Relaxed structures from a DFT study of interstitial Cl in GaAl7N8 (Cm)

They can include metastable forms and reference structures, such as a clean host or a free molecule. Learned potentials proposed many of the starting structures, and made any amorphous part.

A periodic cell (Al56ClGa8N64, atomic moments summing to 0.7 μB), relaxed in r2SCAN:
129
Lattice="-10.0192 -6.2314 0.0014 10.0192 -6.2314 -0.0014 -0.0004 -6.2314 10.7936" pbc="T T T"
Al -5.029 -6.23 0.013
N -1.954 -6.231 0.023
Al -2.506 -10.895 0.91
N 0.557 -10.869 0.897
Al 2.441 -10.89 0.855
Al -7.579 -7.803 0.856
N -4.425 -7.767 0.937
Al -2.497 -7.793 0.942
N 0.686 -7.828 0.859
Al 2.56 -7.789 0.867
N 5.613 -7.761 0.923
Al 7.513 -7.796 0.908
N -4.425 -4.693 0.939
Al -2.497 -4.668 0.942
Al 2.56 -4.673 0.868
N 5.613 -4.699 0.923
N 0.686 -4.633 0.859
N 0.556 -1.592 0.896
N 2.948 -10.813 2.616
N -7.07 -7.879 2.618
N -1.654 -7.912 2.647
Al 0.174 -7.92 2.622
N -1.655 -4.55 2.648
Al 0.173 -4.54 2.622
Al 0.013 -14.005 2.704
Al -5.009 -10.902 2.703
N -1.903 -10.907 2.704
Al 0.013 -10.918 2.705
Al 4.825 -10.86 2.686
Al -5.193 -7.832 2.687
N 3.087 -7.774 2.701
Al 5.01 -7.79 2.702
N 8.116 -7.785 2.702
N 3.087 -4.688 2.701
Cl -3.52 -6.234 3.11
Al -2.488 -12.462 3.599
N 0.589 -12.462 3.598
Al 2.537 -12.462 3.58
Al -7.51 -9.352 3.616
N 0.652 -9.386 3.609
N 5.595 -9.372 3.58
Al 7.532 -9.363 3.573
N -4.425 -9.32 3.582
Al -2.488 -9.329 3.574
Al 2.51 -9.34 3.615
Al -1.508 -6.23 3.594
N 0.513 -6.23 3.598
Al 2.497 -6.231 3.591
N 5.624 -6.23 3.558
N 0.652 -3.074 3.609
N -5.485 -6.228 3.701
N -1.909 -12.462 5.401
Al 0.014 -12.462 5.398
N 3.123 -9.365 5.403
Al 5.029 -9.369 5.392
N 8.04 -9.36 5.39
Ga 9.987 -9.354 5.406
N -6.896 -9.328 5.405
Al -4.99 -9.323 5.394
N -1.979 -9.332 5.391
Ga -0.032 -9.337 5.408
N 3.029 -6.231 5.392
Ga 5.007 -6.23 5.392
N 2.853 -12.463 5.51
N -1.724 -6.23 5.46
Al 0.153 -6.23 5.542
Ga 4.812 -12.461 5.554
Al -2.504 -14.017 6.303
N 0.554 -14.009 6.338
Al 2.433 -14.048 6.335
Al -7.468 -10.879 6.317
N -4.404 -10.867 6.316
Al -2.504 -10.906 6.303
N 0.553 -10.914 6.337
Al 2.433 -10.877 6.334
N 5.633 -10.897 6.318
Al 7.533 -10.936 6.285
N -4.387 -7.795 6.32
Al -2.486 -7.757 6.286
Al 2.551 -7.815 6.316
N 5.615 -7.825 6.314
N 0.671 -7.796 6.355
N 0.671 -4.664 6.354
Al 0 -17.128 8.11
Al -5 -14.021 8.104
N -1.919 -14.013 8.107
Al -0.025 -14.017 8.109
N 3.105 -14.031 8.099
N -6.896 -10.902 8.104
Al -5 -10.903 8.104
N -1.919 -10.912 8.106
Al -0.025 -10.906 8.108
N 3.105 -10.893 8.098
Al 5.007 -10.897 8.1
N 8.121 -10.907 8.09
Al -5.013 -7.795 8.102
N -1.899 -7.786 8.091
Al -0.001 -7.796 8.11
N 3.124 -7.791 8.103
N -4.385 -9.343 8.949
N 5.634 -9.349 8.948
N 0.62 -6.231 8.949
Al -2.498 -15.58 8.99
N 0.586 -15.575 8.991
Al 2.492 -15.577 8.982
Al -7.5 -12.462 8.988
N -4.422 -12.462 9.007
Al -2.522 -12.462 9.012
N 0.618 -12.462 8.952
Al 2.519 -12.462 8.983
N 5.599 -12.462 8.982
Al 7.5 -12.462 8.978
Al -2.498 -9.344 8.99
N 0.586 -9.349 8.99
Al 2.492 -9.347 8.982
N -1.921 -15.569 10.788
Al -0.018 -15.573 10.774
N 3.059 -15.582 10.76
N -6.942 -12.463 10.791
Ga 0.004 -12.462 10.79
N 3.137 -12.462 10.774
Al 5.035 -12.462 10.785
N 8.028 -12.461 10.782
Ga 9.975 -12.462 10.775
Ga -5.013 -9.355 10.782
N -1.922 -9.354 10.788
Al -0.018 -9.351 10.774
N 3.058 -9.343 10.761
Ga 5.005 -9.337 10.78

A periodic cell (Al28ClGa4N32, atomic moments summing to 0.8 μB), relaxed in r2SCAN:
65
Lattice="-5.0094 -6.2314 -5.3961 5.0094 -6.2314 5.3961 -5.0098 -6.2314 5.3975" pbc="T T T"
Al -5.016 -7.828 -2.597
Al -7.523 -9.394 -1.778
N -4.389 -9.4 -1.809
Al -2.502 -9.352 -1.798
N -4.401 -6.248 -1.776
Al -2.503 -6.248 -1.809
Al -2.502 -3.144 -1.798
Al -3.975 -12.48 0.017
N -6.976 -9.417 0.022
Ga -4.986 -9.426 0.028
N -1.869 -9.286 -0.033
Al -5.011 -6.249 0.017
N -1.958 -6.248 -0.008
Ga -0.008 -6.248 -0.008
N -1.869 -3.21 -0.033
Cl -5.996 -12.479 0.53
Al -7.717 -10.886 0.928
N -4.397 -7.786 0.897
Al -2.509 -7.795 0.892
N 0.625 -7.815 0.926
Al -2.508 -4.702 0.892
N 0.625 -4.681 0.927
N -4.098 -10.826 0.994
Al -2.249 -10.791 0.992
N 0.386 -10.803 0.987
N 0.385 -1.694 0.987
N -6.945 -14.045 2.684
Al -4.985 -14.037 2.659
N -6.945 -10.913 2.684
Al -4.985 -10.923 2.659
Al -5.035 -7.866 2.65
N -1.903 -7.781 2.703
Al 0.028 -7.769 2.722
N -1.903 -4.715 2.704
Al 0.027 -4.728 2.722
N -1.867 -14.053 2.816
N -1.867 -10.906 2.816
Al -0.007 -10.9 2.799
N -4.601 -6.249 3.429
N -4.4 -12.48 3.545
Al -2.684 -6.248 3.473
N 0.778 -6.248 3.547
Al 2.671 -6.248 3.454
N -4.411 -15.593 3.602
Al -2.502 -12.48 3.627
N -4.411 -9.366 3.602
Al -2.514 -9.333 3.619
N 0.62 -9.327 3.587
N -2.952 -6.248 5.291
Al -5.02 -15.523 5.382
N -1.906 -12.48 5.422
Al -5.02 -9.437 5.382
N -1.967 -9.31 5.419
Ga 0.023 -9.303 5.425
Ga -4.984 -6.249 5.388
N 2.991 -6.248 5.396
Al -2.501 -14.053 6.286
Al -2.501 -10.906 6.287
N 0.612 -10.943 6.294
Al -2.708 -7.84 6.324
N 0.91 -7.902 6.391
Al 2.76 -7.937 6.388
Al -0.026 -10.863 8.047
N -1.891 -14.097 8.06
N -1.891 -10.862 8.06

A periodic cell (Al28ClGa4N32, charge +1), relaxed in HSE06:
65
Lattice="-5.0094 -6.2314 -5.3961 5.0094 -6.2314 5.3961 -5.0098 -6.2314 5.3975" pbc="T T T"
Al -4.987 -7.81 -2.729
Al -7.52 -9.365 -1.801
N -4.401 -9.364 -1.845
Al -2.503 -9.357 -1.772
N -4.416 -6.252 -1.799
Al -2.52 -6.222 -1.771
N -6.891 -12.412 -0.004
Al -5.023 -12.419 -0.005
N -6.962 -9.356 -0.004
Ga -5.016 -9.362 -0.001
N -1.903 -9.363 0.018
Al 0.002 -9.361 0.017
Al -5.032 -6.308 -0.024
N -1.987 -6.242 0.03
Ga 0.01 -6.23 0.024
Ga 0.012 -0.037 0.022
Cl -1.033 -3.604 0.314
Al -7.509 -10.897 0.909
N -4.387 -10.937 0.931
Al -2.498 -10.915 0.891
N 0.622 -10.888 0.914
N -4.396 -7.783 0.92
Al -2.51 -7.817 0.897
N 0.62 -7.831 0.914
Al -2.743 -4.829 1.01
N 0.824 -4.723 0.97
N 0.805 -1.516 0.959
N -1.908 -14.05 2.665
N -1.879 -10.971 2.668
Al -0.007 -10.962 2.671
N -6.915 -10.886 2.731
Al -4.984 -10.884 2.723
Al -4.988 -7.819 2.706
N -1.879 -7.75 2.672
Al -0.013 -7.754 2.672
N -1.939 -4.706 2.716
Al 0.015 -4.694 2.695
N -6.889 -14.015 2.792
Al -5.021 -14.02 2.775
Al -2.35 -9.36 3.443
N 0.468 -9.355 3.517
N -4.235 -9.34 3.519
Al 2.351 -9.335 3.47
N -4.408 -15.587 3.617
N -4.387 -12.452 3.585
Al -2.49 -12.489 3.595
N -4.395 -6.264 3.581
Al 2.496 -6.261 3.615
Al -2.503 -6.248 3.622
N 0.598 -6.242 3.611
N -1.889 -12.528 5.372
Ga -0.007 -9.353 5.401
Al -3.995 -9.296 5.362
N -2.045 -9.343 5.396
N 2.437 -9.27 5.35
N 3.053 -6.265 5.413
Al -2.501 -14.041 6.291
Al -2.317 -11.024 6.373
N 0.413 -10.994 6.355
Al -2.329 -7.664 6.397
N 0.452 -7.726 6.354
Al 2.33 -7.689 6.36
N -1.902 -14.04 8.099
N -1.887 -10.927 8.179
Al -0.023 -10.925 8.184

A periodic cell (Al28ClGa4N32, net moment 1 μB), relaxed in HSE06:
65
Lattice="-5.0094 -6.2314 -5.3961 5.0094 -6.2314 5.3961 -5.0098 -6.2314 5.3975" pbc="T T T"
Al -4.985 -7.807 -2.74
Al -7.511 -9.363 -1.808
N -4.402 -9.364 -1.849
Al -2.502 -9.364 -1.771
N -4.41 -6.251 -1.794
Al -2.513 -6.219 -1.779
N -6.879 -12.401 -0.033
Al -5.021 -12.407 -0.016
N -6.966 -9.363 -0.006
Ga -5.018 -9.364 -0.006
N -1.907 -9.364 0.024
Al -0.002 -9.364 0.016
Al -5.021 -6.321 -0.016
N -1.965 -6.195 0.021
Ga 0.023 -6.189 0.027
Ga 0.024 -0.076 0.029
Cl -0.993 -3.133 0.538
Al -7.517 -10.911 0.893
N -4.384 -10.93 0.924
Al -2.498 -10.936 0.888
N 0.612 -10.901 0.896
N -4.384 -7.798 0.924
Al -2.499 -7.791 0.888
N 0.612 -7.826 0.896
Al -2.708 -4.73 0.93
N 0.908 -4.786 0.99
N 0.91 -1.479 0.99
N -1.937 -14.028 2.685
N -1.891 -10.982 2.662
Al -0.024 -10.979 2.651
N -6.913 -10.897 2.704
Al -4.981 -10.885 2.72
Al -4.981 -7.844 2.721
N -1.891 -7.746 2.662
Al -0.025 -7.749 2.652
N -1.938 -4.699 2.685
Al 0.024 -4.689 2.657
N -6.878 -14.022 2.815
Al -5.016 -14.017 2.798
N 0.412 -9.364 3.439
N -4.23 -9.364 3.546
Al -2.337 -9.364 3.452
Al 2.33 -9.364 3.473
N -4.399 -15.596 3.621
Al -2.502 -12.489 3.6
N -4.392 -12.444 3.589
N -4.392 -6.285 3.59
Al 2.496 -6.278 3.617
Al -2.502 -6.238 3.6
N 0.599 -6.246 3.602
N 2.067 -9.364 5.293
N -1.87 -12.557 5.364
Al -3.979 -9.364 5.412
N -2.021 -9.364 5.397
Ga 0.023 -9.364 5.391
N 3.045 -6.301 5.417
Al -2.508 -14.048 6.289
Al 2.301 -7.766 6.326
Al -2.252 -11.055 6.389
N 0.386 -11.038 6.381
Al -2.25 -7.673 6.388
N 0.387 -7.689 6.382
N -1.904 -14.062 8.101
N -1.868 -10.937 8.212
Al -0.007 -10.943 8.195

A periodic cell (Al28ClGa4N32, charge -1), relaxed in HSE06:
65
Lattice="-5.0094 -6.2314 -5.3961 5.0094 -6.2314 5.3961 -5.0098 -6.2314 5.3975" pbc="T T T"
Ga -5.042 -6.288 -5.331
Al -4.952 -7.839 -2.678
N -3.847 -9.12 -1.858
Al -1.968 -9.235 -1.779
N -4.432 -6.246 -1.827
Al -2.53 -6.214 -1.839
Al -2.509 -3.123 -1.835
Cl -5.898 -10.525 -1.548
Ga -4.453 -9.347 -0.08
Al -5.06 -6.297 -0.069
N -1.984 -6.177 -0.032
Ga -0.031 -6.14 0.015
N -1.929 -3.136 -0.02
Al -0.002 -3.141 0.011
N -1.939 -12.493 0.065
N -1.818 -9.33 0.127
Al -2.724 -4.659 0.799
Al -7.61 -10.917 0.911
N -4.309 -10.938 0.949
N -4.35 -7.744 0.919
Al -2.402 -7.731 0.938
N 0.728 -4.61 0.901
N 0.591 -1.637 0.936
N 0.522 -10.965 0.989
Al -2.394 -10.92 0.958
N 0.495 -7.673 0.983
N -6.833 -13.867 2.612
Al -5.011 -13.897 2.635
N -2.919 -4.675 2.582
N -1.918 -14.073 2.717
N -6.915 -10.893 2.676
Al -5.011 -10.895 2.686
Al -0.026 -10.908 2.744
Al -5.035 -7.859 2.671
Al -0.001 -7.701 2.744
Al 0.967 -4.604 2.743
N -1.904 -10.896 2.77
N -1.918 -7.713 2.756
N 0.609 -9.315 3.51
Al -2.798 -15.559 3.567
N -4.794 -15.492 3.576
Al -2.499 -12.487 3.589
N -4.378 -12.421 3.571
N -4.427 -9.366 3.596
Al -2.534 -9.311 3.586
N -4.591 -6.346 3.617
N 0.828 -6.293 3.636
Al 2.699 -6.338 3.637
Al -2.678 -6.202 3.608
Ga -0.052 -9.264 5.32
N -2.625 -15.551 5.409
N -1.928 -12.533 5.366
N -1.975 -9.288 5.363
N -1.963 -6.239 5.397
Al 0.014 -6.183 5.351
Al -4.802 -15.549 5.496
N 0.363 -10.931 6.1
Al -2.347 -10.912 6.19
Al -2.627 -13.995 6.314
Al -2.533 -7.771 6.303
Al 2.507 -7.821 6.309
N 0.626 -7.732 6.28
N -1.885 -14.087 8.041
Al 0.175 -10.95 8.013
N -1.959 -10.953 8.064

A periodic cell (Al28ClGa4N32, charge +1), relaxed in DD-RSH-CAM:
65
Lattice="-5.0094 -6.2314 -5.3961 5.0094 -6.2314 5.3961 -5.0098 -6.2314 5.3975" pbc="T T T"
Al -4.988 -7.813 -2.727
Al -7.523 -9.367 -1.801
N -4.398 -9.361 -1.844
Al -2.502 -9.358 -1.775
N -4.418 -6.251 -1.8
Al -2.522 -6.222 -1.769
N -6.887 -12.416 0.004
Al -5.019 -12.42 -0.005
N -6.963 -9.355 -0.006
Ga -5.015 -9.361 -0.002
N -1.901 -9.367 0.018
Al 0.006 -9.358 0.016
Al -5.027 -6.305 -0.02
N -1.989 -6.248 0.03
Ga 0.013 -6.227 0.021
Ga 0.016 -0.036 0.019
Cl -1.04 -3.594 0.307
Al -7.513 -10.894 0.905
N -4.391 -10.937 0.933
Al -2.503 -10.918 0.892
N 0.619 -10.886 0.915
N -4.398 -7.782 0.923
Al -2.513 -7.82 0.896
N 0.617 -7.829 0.917
Al -2.735 -4.837 1.012
N 0.825 -4.723 0.973
N 0.799 -1.52 0.961
N -1.912 -14.049 2.666
N -1.877 -10.966 2.667
Al -0.007 -10.958 2.671
N -6.917 -10.886 2.727
Al -4.982 -10.885 2.725
Al -4.986 -7.816 2.708
N -1.879 -7.755 2.671
Al -0.014 -7.758 2.674
N -1.939 -4.71 2.719
Al 0.02 -4.688 2.696
N -6.889 -14.012 2.788
Al -5.022 -14.015 2.774
Al -2.358 -9.36 3.445
N 0.473 -9.356 3.517
N -4.238 -9.339 3.526
Al 2.352 -9.334 3.468
N -4.412 -15.588 3.611
N -4.385 -12.451 3.582
Al -2.489 -12.485 3.595
N -4.388 -6.263 3.58
Al -2.498 -6.251 3.627
Al 2.497 -6.261 3.617
N 0.598 -6.242 3.607
N 2.448 -9.262 5.347
N -1.884 -12.528 5.374
Ga -0.008 -9.354 5.4
Al -4 -9.301 5.37
N -2.051 -9.347 5.397
N 3.053 -6.263 5.414
Al -2.504 -14.042 6.288
Al -2.326 -11.027 6.376
N 0.427 -10.993 6.354
Al -2.342 -7.668 6.397
N 0.453 -7.726 6.354
Al 2.327 -7.683 6.359
N -1.903 -14.04 8.095
N -1.882 -10.93 8.178
Al -0.021 -10.93 8.179

A periodic cell (Al28ClGa4N32, net moment 1 μB), relaxed in DD-RSH-CAM:
65
Lattice="-5.0094 -6.2314 -5.3961 5.0094 -6.2314 5.3961 -5.0098 -6.2314 5.3975" pbc="T T T"
Al -4.982 -7.808 -2.738
Al -7.512 -9.363 -1.807
N -4.397 -9.363 -1.849
Al -2.498 -9.364 -1.775
N -4.411 -6.248 -1.793
Al -2.513 -6.22 -1.78
N -6.879 -12.402 -0.032
Al -5.023 -12.41 -0.014
N -6.968 -9.363 -0.006
Ga -5.016 -9.364 -0.006
N -1.908 -9.364 0.022
Al -0.003 -9.364 0.017
Al -5.023 -6.319 -0.014
N -1.968 -6.197 0.02
Cl -0.997 -3.133 0.541
Al -7.517 -10.911 0.891
N -4.383 -10.933 0.924
Al -2.499 -10.936 0.889
N 0.613 -10.898 0.899
N -4.384 -7.795 0.924
Al -2.5 -7.792 0.89
N 0.612 -7.829 0.899
Al -2.706 -4.731 0.93
N 0.907 -4.785 0.992
N 0.908 -1.481 0.992
N -1.938 -14.027 2.686
N -1.889 -10.979 2.662
Al -0.024 -10.975 2.653
N -6.914 -10.898 2.704
Al -4.979 -10.887 2.72
Al -4.979 -7.842 2.72
Al -0.025 -7.753 2.653
N -1.89 -7.748 2.663
N -1.938 -4.699 2.686
Al 0.027 -4.688 2.658
N -6.875 -14.021 2.812
Al -5.016 -14.017 2.795
N 0.417 -9.364 3.443
N -4.23 -9.364 3.547
Al -2.341 -9.364 3.453
Al 2.331 -9.365 3.471
N -4.4 -15.596 3.62
Al -2.499 -12.488 3.599
N -4.389 -12.445 3.586
N -4.389 -6.283 3.586
Al 2.495 -6.276 3.616
Al -2.5 -6.239 3.599
N 0.598 -6.248 3.603
N 2.068 -9.364 5.29
N -1.871 -12.556 5.365
Ga -4.983 -12.422 5.424
Al -3.986 -9.364 5.415
N -2.029 -9.364 5.398
Ga 0.019 -9.364 5.394
Ga -4.982 -6.306 5.425
N 3.042 -6.299 5.416
Al -2.508 -14.048 6.288
Al 2.304 -7.765 6.325
Al -2.259 -11.056 6.389
N 0.391 -11.038 6.38
Al -2.258 -7.672 6.388
N 0.392 -7.69 6.381
N -1.905 -14.062 8.1
N -1.866 -10.939 8.209
Al -0.007 -10.944 8.191

A periodic cell (Al28ClGa4N32, charge -1), relaxed in DD-RSH-CAM:
65
Lattice="-5.0094 -6.2314 -5.3961 5.0094 -6.2314 5.3961 -5.0098 -6.2314 5.3975" pbc="T T T"
Ga -5.041 -6.288 -5.334
Al -4.947 -7.837 -2.68
N -3.847 -9.123 -1.864
Al -1.973 -9.235 -1.782
N -4.431 -6.245 -1.826
Al -2.529 -6.213 -1.838
Al -2.509 -3.123 -1.835
Cl -5.896 -10.522 -1.541
Ga -4.44 -9.349 -0.082
Al -5.061 -6.296 -0.068
N -1.985 -6.177 -0.03
Ga -0.029 -6.142 0.016
N -1.931 -3.136 -0.019
Al 0 -3.139 0.013
N -1.939 -12.494 0.063
N -1.824 -9.33 0.124
Al -2.724 -4.66 0.804
Al -7.616 -10.915 0.91
N -4.305 -10.94 0.949
N -4.351 -7.744 0.919
Al -2.404 -7.731 0.939
N 0.73 -4.608 0.901
N 0.593 -1.636 0.936
N 0.52 -10.962 0.989
Al -2.392 -10.922 0.958
N 0.496 -7.677 0.986
N -6.832 -13.867 2.614
Al -5.014 -13.897 2.636
N -2.919 -4.673 2.586
N -1.919 -14.071 2.716
N -6.915 -10.892 2.675
Al -5.009 -10.894 2.685
Al -0.026 -10.908 2.743
Al -5.037 -7.858 2.671
Al 0 -7.703 2.744
Al 0.966 -4.603 2.742
N -1.903 -10.896 2.769
N -1.917 -7.714 2.755
N 0.61 -9.316 3.51
Al -2.798 -15.56 3.568
N -4.794 -15.492 3.576
Al -2.5 -12.486 3.589
N -4.379 -12.421 3.568
N -4.427 -9.366 3.595
Al -2.534 -9.312 3.587
N -4.588 -6.348 3.613
N 0.826 -6.293 3.635
Al 2.693 -6.338 3.636
Al -2.678 -6.202 3.606
Ga -0.05 -9.268 5.322
N -2.632 -15.551 5.409
N -1.929 -12.532 5.366
N -1.974 -9.29 5.363
N -1.967 -6.238 5.398
Al 0.016 -6.183 5.353
Al -4.804 -15.548 5.495
N 0.367 -10.935 6.104
Al -2.35 -10.912 6.191
Al -2.628 -13.997 6.313
Al -2.531 -7.772 6.303
Al 2.505 -7.819 6.31
N 0.624 -7.731 6.282
N -1.887 -14.087 8.042
Al 0.183 -10.951 8.014
N -1.963 -10.954 8.063

A periodic cell (Al28ClGa4N32, net moment 1 μB), relaxed in HSE06:
65
Lattice="-5.0094 -6.2314 -5.3961 5.0094 -6.2314 5.3961 -5.0098 -6.2314 5.3975" pbc="T T T"
Al -5.015 -7.799 -2.6
Al -7.52 -9.36 -1.775
N -4.388 -9.366 -1.804
Al -2.5 -9.319 -1.795
N -4.401 -6.215 -1.786
Al -2.501 -6.214 -1.805
Al -2.499 -3.109 -1.795
Ga -9.999 -12.446 -0.009
Al -3.979 -12.447 0.023
N -2.021 -12.446 0
N -6.97 -9.381 0.025
Ga -4.984 -9.39 0.026
N -1.863 -9.252 -0.029
N -1.947 -6.214 -0.006
N -1.864 -3.177 -0.029
Cl -5.997 -12.446 0.534
Al -7.718 -10.847 0.929
N -4.401 -7.754 0.895
Al -2.511 -7.758 0.889
N 0.621 -7.778 0.927
Al -2.512 -4.671 0.889
N 0.62 -4.652 0.927
N -4.102 -10.789 0.991
Al -2.254 -10.756 0.992
N 0.386 -10.776 0.982
N 0.385 -1.654 0.981
Al -5.035 -7.831 2.649
N -6.947 -14.012 2.685
Al -4.984 -13.998 2.658
N -6.946 -10.879 2.684
Al -4.983 -10.894 2.657
N -1.905 -7.745 2.701
Al 0.03 -7.741 2.724
N -1.905 -4.684 2.702
Al 0.029 -4.689 2.724
N -1.866 -14.02 2.815
N -1.866 -10.872 2.815
Al -0.005 -10.863 2.796
N -4.608 -6.215 3.436
Al -2.691 -6.215 3.472
Al 2.664 -6.214 3.454
N -4.41 -15.559 3.598
N -4.401 -12.446 3.55
Al -2.502 -12.446 3.627
N -4.409 -9.333 3.599
Al -2.51 -9.3 3.621
N 0.622 -9.296 3.591
N 0.769 -6.215 3.552
N -2.947 -6.215 5.293
Al -5.013 -15.489 5.38
Ga -5.012 -12.447 5.389
N -1.899 -12.446 5.423
Al 0.008 -12.446 5.407
Al -5.013 -9.405 5.38
N -1.962 -9.279 5.421
Ga 0.024 -9.271 5.421
Al -2.504 -14.018 6.286
Al -2.504 -10.874 6.286
N 0.607 -10.906 6.292
Al -2.71 -7.813 6.325
N 0.905 -7.873 6.387
Al 2.753 -7.904 6.389
Al -0.027 -10.831 8.047
N -1.892 -14.062 8.06
N -1.893 -10.83 8.06

A periodic cell (Al28ClGa4N32, net moment 1 μB), relaxed in DD-RSH-CAM:
65
Lattice="-5.0094 -6.2314 -5.3961 5.0094 -6.2314 5.3961 -5.0098 -6.2314 5.3975" pbc="T T T"
Al -5.015 -7.797 -2.604
Al -7.523 -9.36 -1.777
N -4.388 -9.366 -1.809
Al -2.499 -9.32 -1.797
N -4.403 -6.215 -1.781
Al -2.505 -6.215 -1.807
Al -2.499 -3.109 -1.797
Ga -10 -12.446 -0.005
Al -3.984 -12.446 0.025
N -2.028 -12.446 0.002
N -6.974 -9.381 0.022
Ga -4.982 -9.386 0.026
N -1.866 -9.253 -0.03
N -1.953 -6.215 -0.007
N -1.866 -3.176 -0.03
Cl -6 -12.446 0.545
Al -7.716 -10.848 0.928
N -4.399 -7.751 0.898
Al -2.509 -7.759 0.89
N 0.624 -7.781 0.925
Al -2.509 -4.67 0.891
N 0.623 -4.649 0.925
N -4.103 -10.79 0.992
Al -2.263 -10.754 0.992
N 0.393 -10.775 0.982
N 0.393 -1.655 0.982
N -6.947 -14.013 2.686
Al -4.981 -14 2.658
N -6.947 -10.879 2.686
Al -4.981 -10.893 2.659
Al -5.035 -7.825 2.652
N -1.904 -7.747 2.702
Al 0.031 -7.739 2.72
N -1.904 -4.682 2.703
Al 0.031 -4.69 2.721
N -1.865 -14.022 2.812
N -1.865 -10.87 2.812
Al -0.005 -10.864 2.792
N -4.599 -6.214 3.44
N -4.397 -12.446 3.548
Al -2.685 -6.215 3.47
Al 2.662 -6.215 3.455
N -4.412 -15.561 3.601
Al -2.498 -12.446 3.623
N -4.412 -9.332 3.601
Al -2.514 -9.301 3.619
N 0.621 -9.295 3.588
N 0.773 -6.215 3.551
N -2.941 -6.215 5.288
Al -5.017 -15.491 5.384
Ga -5.013 -12.446 5.389
N -1.905 -12.446 5.421
Al 0.002 -12.446 5.411
Al -5.017 -9.401 5.384
N -1.965 -9.28 5.418
Ga 0.027 -9.274 5.422
Al -2.502 -14.019 6.287
Al -2.502 -10.873 6.287
N 0.611 -10.91 6.294
Al -2.706 -7.813 6.325
N 0.906 -7.871 6.388
Al 2.746 -7.907 6.389
Al -0.026 -10.835 8.048
N -1.891 -14.06 8.06
N -1.891 -10.832 8.06
